Relaxed structures: Pbcn W2C(101) on Cmcm CaPtO3(010)

1 cell of W2C(101) on 2 of CaPtO3(010), with [010] along [100]; the film is strained by +5.0% and +3.6% in the plane and −2.9% along its normal. The learned potential PET-MAD placed the film on the substrate, for up to three pairs of terminations. DFT then relaxed up to 6 Å on each side of the interface, with the rest of the substrate held and the rest of the film rigid, and the same atoms of each slab alone.

The interface (14 C, 20 Ca, 60 O, 20 Pt and 28 W atoms), relaxed in r2SCAN+rVV10:
142
Lattice="6.284 0 0 0 7.3569 0 0 0 51.2" pbc="T T F"
O 0.002 3.959 6.726
O 3.143 3.959 6.726
Pt 1.571 3.803 7.876
Pt 4.713 3.803 7.876
O 1.573 5.507 8.828
O 4.715 5.507 8.828
O 0.001 3.208 9.151
O 3.143 3.208 9.151
Ca 1.569 2.01 10.391
Ca 4.711 2.01 10.391
Ca 0.002 5.407 10.359
Ca 3.144 5.407 10.359
O 1.572 7.066 11.472
O 4.714 7.066 11.472
O 1.573 4.036 11.583
O 4.715 4.036 11.583
O 3.139 1.845 11.99
O 6.281 1.845 11.99
Pt 0 0.005 12.785
Pt 3.142 0.005 12.785
Pt 0.001 3.682 12.831
Pt 3.143 3.682 12.831
O 0 5.518 13.619
O 3.142 5.518 13.619
O 1.571 0.347 14.072
O 4.713 0.347 14.072
O 1.571 3.331 14.072
O 4.713 3.331 14.072
Ca 0 1.839 15.252
Ca 3.142 1.839 15.252
Ca 1.571 5.518 15.275
Ca 4.713 5.518 15.275
O 0 4.026 16.455
O 3.142 4.026 16.455
O 0 7.009 16.455
O 3.142 7.009 16.455
O 1.571 1.839 16.908
O 4.713 1.839 16.908
Pt 1.571 0 17.725
Pt 4.713 0 17.725
Pt 1.571 3.679 17.725
Pt 4.713 3.679 17.725
O 1.571 5.518 18.543
O 4.713 5.518 18.543
O 0 0.347 18.996
O 3.142 0.347 18.996
O 0 3.331 18.996
O 3.142 3.331 18.996
Ca 1.571 1.839 20.176
Ca 4.713 1.839 20.176
Ca 0 5.518 20.199
Ca 3.142 5.518 20.199
O 1.571 4.026 21.379
O 4.713 4.026 21.379
O 1.571 7.009 21.379
O 4.713 7.009 21.379
O 0 1.839 21.832
O 3.142 1.839 21.832
Pt 0 0 22.65
Pt 3.142 0 22.65
Pt 0 3.679 22.65
Pt 3.142 3.679 22.65
O 0 5.518 23.468
O 3.142 5.518 23.468
O 1.571 0.347 23.921
O 4.713 0.347 23.921
O 1.571 3.331 23.921
O 4.713 3.331 23.921
Ca 0 1.839 25.1
Ca 3.142 1.839 25.1
Ca 1.571 5.518 25.124
Ca 4.713 5.518 25.124
O 0 4.026 26.303
O 3.142 4.026 26.303
O 0 7.009 26.303
O 3.142 7.009 26.303
O 1.571 1.839 26.757
O 4.713 1.839 26.757
Pt 4.699 0.009 27.568
Pt 1.581 3.687 27.575
Pt 4.709 3.675 27.57
Pt 1.58 7.353 27.561
O 1.66 5.52 28.406
O 4.589 5.517 28.371
O 3.134 0.372 28.85
O 6.277 0.398 28.796
O 6.281 3.332 28.835
O 3.17 3.312 28.858
Ca 1.604 1.826 29.841
Ca 6.235 5.628 29.827
Ca 4.724 1.906 30.174
Ca 3.176 5.391 30.319
O 5.069 4.283 31.25
O 4.714 7.13 31.151
O 1.577 3.49 31.29
Pt 0.321 0.324 31.836
O 1.22 5.843 31.762
O 5.674 2.012 32.359
W 0.189 3.884 32.414
O 2.066 1.174 32.458
Pt 3.755 7.063 33.056
W 1.617 5.66 33.839
C 5.144 3.675 34.229
C 0.407 7.3 34.257
W 5.284 5.699 34.404
W 2.03 1.234 34.485
W 5.387 1.619 34.477
W 0.702 3.639 35.516
W 3.711 3.736 35.733
C 3.733 1.572 35.778
C 2.149 5.244 35.852
W 3.591 6.825 36.148
W 0.661 6.778 36.306
W 2.149 1.783 37.281
W 5.266 1.768 37.355
C 0.543 3.254 37.553
C 5.205 6.962 37.584
W 5.233 4.774 37.808
W 2.079 4.743 37.9
W 0.541 7.138 38.988
W 3.692 7.153 39.041
C 2.09 1.28 39.29
C 3.69 4.962 39.292
W 3.689 2.768 39.542
W 0.542 2.781 39.599
W 2.092 5.11 40.657
W 5.192 5.077 40.765
C 5.234 2.901 41.002
C 0.508 6.56 40.991
W 5.252 0.745 41.227
W 2.135 0.678 41.27
W 0.612 3.184 42.422
W 3.663 3.129 42.48
C 3.656 0.898 42.699
C 2.138 4.596 42.788
W 3.647 6.047 42.865
W 0.639 6.148 42.995
W 1.812 1.192 43.802
W 5.266 0.835 43.959
W 5.361 4.039 44.234
C 5.192 6.143 44.299
C 0.307 2.406 44.498

The strained slab of Pbcn W2C(101) alone (14 C and 28 W atoms), relaxed in r2SCAN+rVV10:
42
Lattice="6.284 0 0 0 7.3569 0 0 0 25.6" pbc="T T F"
W 0.949 3.546 7.128
C 0.481 7.313 7.821
C 5.331 3.615 7.914
W 1.954 5.837 7.936
W 5.328 5.807 8.137
W 1.873 1.425 8.507
W 5.461 1.508 8.496
W 3.76 3.818 9.379
W 0.59 3.829 9.554
C 3.69 1.676 9.709
C 2.162 5.355 9.853
W 3.757 6.872 9.95
W 0.534 6.783 10.125
W 2.144 1.832 11.172
W 5.234 1.786 11.23
C 0.544 3.264 11.549
C 5.2 6.973 11.505
W 2.121 4.739 11.824
W 5.236 4.799 11.767
W 0.542 7.129 12.906
W 3.694 7.144 12.96
C 2.091 1.272 13.209
C 3.691 4.954 13.211
W 0.544 2.773 13.517
W 3.691 2.759 13.46
W 2.094 5.102 14.576
W 5.194 5.068 14.684
C 5.235 2.893 14.921
C 0.51 6.551 14.91
W 5.253 0.736 15.146
W 2.136 0.67 15.189
W 0.614 3.176 16.341
W 3.665 3.12 16.399
C 3.657 0.89 16.618
C 2.139 4.588 16.707
W 3.648 6.038 16.784
W 0.641 6.14 16.914
W 1.814 1.184 17.721
W 5.268 0.827 17.878
W 5.363 4.031 18.153
C 5.193 6.135 18.218
C 0.308 2.397 18.417

The interface (14 C, 20 Ca, 60 O, 20 Pt and 28 W atoms), relaxed in r2SCAN+rVV10:
142
Lattice="6.284 0 0 0 7.3569 0 0 0 51.2" pbc="T T F"
O 0.002 3.959 6.783
O 3.143 3.959 6.783
Pt 1.571 3.803 7.933
Pt 4.713 3.803 7.933
O 1.573 5.507 8.885
O 4.715 5.507 8.885
O 0.001 3.208 9.209
O 3.143 3.208 9.209
Ca 1.569 2.01 10.449
Ca 4.711 2.01 10.449
Ca 0.002 5.407 10.416
Ca 3.144 5.407 10.416
O 1.572 7.066 11.529
O 4.714 7.066 11.529
O 1.573 4.036 11.641
O 4.715 4.036 11.641
O 3.139 1.845 12.047
O 6.281 1.845 12.047
Pt 0 0.005 12.843
Pt 3.142 0.005 12.843
Pt 0.001 3.682 12.888
Pt 3.143 3.682 12.888
O 0 5.518 13.676
O 3.142 5.518 13.676
O 1.571 0.347 14.129
O 4.713 0.347 14.129
O 1.571 3.331 14.129
O 4.713 3.331 14.129
Ca 0 1.839 15.309
Ca 3.142 1.839 15.309
Ca 1.571 5.518 15.332
Ca 4.713 5.518 15.332
O 0 4.026 16.512
O 3.142 4.026 16.512
O 0 7.009 16.512
O 3.142 7.009 16.512
O 1.571 1.839 16.965
O 4.713 1.839 16.965
Pt 1.571 0 17.783
Pt 4.713 0 17.783
Pt 1.571 3.679 17.783
Pt 4.713 3.679 17.783
O 1.571 5.518 18.601
O 4.713 5.518 18.601
O 0 0.347 19.053
O 3.142 0.347 19.053
O 0 3.331 19.053
O 3.142 3.331 19.053
Ca 1.571 1.839 20.233
Ca 4.713 1.839 20.233
Ca 0 5.518 20.257
Ca 3.142 5.518 20.257
O 1.571 4.026 21.436
O 4.713 4.026 21.436
O 1.571 7.009 21.436
O 4.713 7.009 21.436
O 0 1.839 21.889
O 3.142 1.839 21.889
Pt 0 0 22.707
Pt 3.142 0 22.707
Pt 0 3.679 22.707
Pt 3.142 3.679 22.707
O 0 5.518 23.525
O 3.142 5.518 23.525
O 1.571 0.347 23.978
O 4.713 0.347 23.978
O 1.571 3.331 23.978
O 4.713 3.331 23.978
Ca 0 1.839 25.158
Ca 3.142 1.839 25.158
Ca 1.571 5.518 25.181
Ca 4.713 5.518 25.181
O 0 4.026 26.361
O 3.142 4.026 26.361
O 0 7.009 26.361
O 3.142 7.009 26.361
O 1.571 1.839 26.814
O 4.713 1.839 26.814
Pt 1.58 0.009 27.621
Pt 1.577 3.68 27.649
Pt 4.709 3.692 27.629
Pt 4.713 7.34 27.616
O 1.614 5.527 28.458
O 4.687 5.513 28.462
O 0.034 0.362 28.873
O 3.129 0.355 28.88
O 6.228 3.345 28.945
O 3.204 3.344 28.992
Ca 4.738 1.711 29.853
Ca 0.035 5.554 30.049
Ca 1.573 2.231 30.217
Ca 3.125 5.504 30.199
O 4.856 6.846 31.195
O 1.17 4.138 31.442
O 1.643 6.577 31.818
Pt 3.259 0.475 31.994
Pt 0.109 0.521 32.052
O 4.775 1.816 32.178
O 3.509 4.679 32.436
O 1.777 1.706 32.47
W 1.358 4.732 33.251
C 6.169 3.512 33.785
W 4.677 5.016 33.8
C 4.714 7.027 34.077
W 4.96 1.813 34.266
W 1.384 2.079 34.379
W 0.177 6.992 35.263
C 1.68 5.465 35.407
C 3.25 1.808 35.463
W 3.268 6.99 35.505
W 3.169 3.966 35.773
W 0.119 3.996 35.899
W 1.714 1.535 36.974
W 4.736 1.591 37.103
C 0.095 0.077 37.247
C 4.746 3.763 37.252
W 4.783 5.932 37.541
W 1.604 5.908 37.558
W 0.071 3.605 38.666
W 3.223 3.59 38.719
C 1.62 2.105 38.968
C 3.22 5.78 38.97
W 3.22 0.618 39.22
W 0.073 0.604 39.277
W 1.641 5.616 40.367
W 4.76 5.624 40.426
C 4.743 0.469 40.626
C 0.065 4.167 40.702
W 4.792 2.639 40.914
W 1.653 2.691 40.961
W 0.027 0.268 42.038
W 3.284 0.313 42.172
C 1.668 6.176 42.338
C 3.231 2.488 42.399
W 3.205 4.622 42.627
W 0.171 4.58 42.755
W 1.433 2.15 43.535
W 4.923 2.447 43.652
C 4.758 4.51 44.022
W 4.844 6.613 43.979
W 1.536 6.886 44.17
C 6.189 0.865 44.306

The strained slab of Pbcn W2C(101) alone (14 C and 28 W atoms), relaxed in r2SCAN+rVV10:
42
Lattice="6.284 0 0 0 7.3569 0 0 0 24" pbc="T T F"
C 6.242 3.353 6.631
W 1.611 4.657 6.809
C 4.812 7.071 6.93
W 4.885 4.976 6.992
W 4.983 1.76 7.29
W 1.489 2.034 7.423
W 0.262 6.99 8.2
W 3.273 6.979 8.333
C 3.299 1.761 8.55
C 1.726 5.403 8.627
W 3.34 3.921 8.802
W 0.096 3.936 8.907
W 1.694 1.558 9.984
W 4.842 1.594 10.041
C 0.135 0.078 10.232
C 4.801 3.763 10.332
W 4.825 5.947 10.566
W 1.667 5.951 10.606
W 0.132 3.608 11.696
W 3.284 3.593 11.749
C 1.681 2.109 11.998
C 3.281 5.784 12
W 3.281 0.622 12.25
W 0.134 0.608 12.307
W 1.702 5.619 13.397
W 4.821 5.628 13.456
C 4.804 0.473 13.656
C 0.126 4.17 13.732
W 4.853 2.642 13.944
W 1.714 2.695 13.991
W 0.088 0.272 15.069
W 3.345 0.316 15.202
C 3.292 2.492 15.429
C 1.73 6.18 15.368
W 3.266 4.625 15.657
W 0.232 4.583 15.785
W 1.494 2.154 16.565
W 4.985 2.451 16.682
W 4.905 6.616 17.009
C 4.819 4.514 17.052
W 1.597 6.889 17.2
C 6.251 0.869 17.337
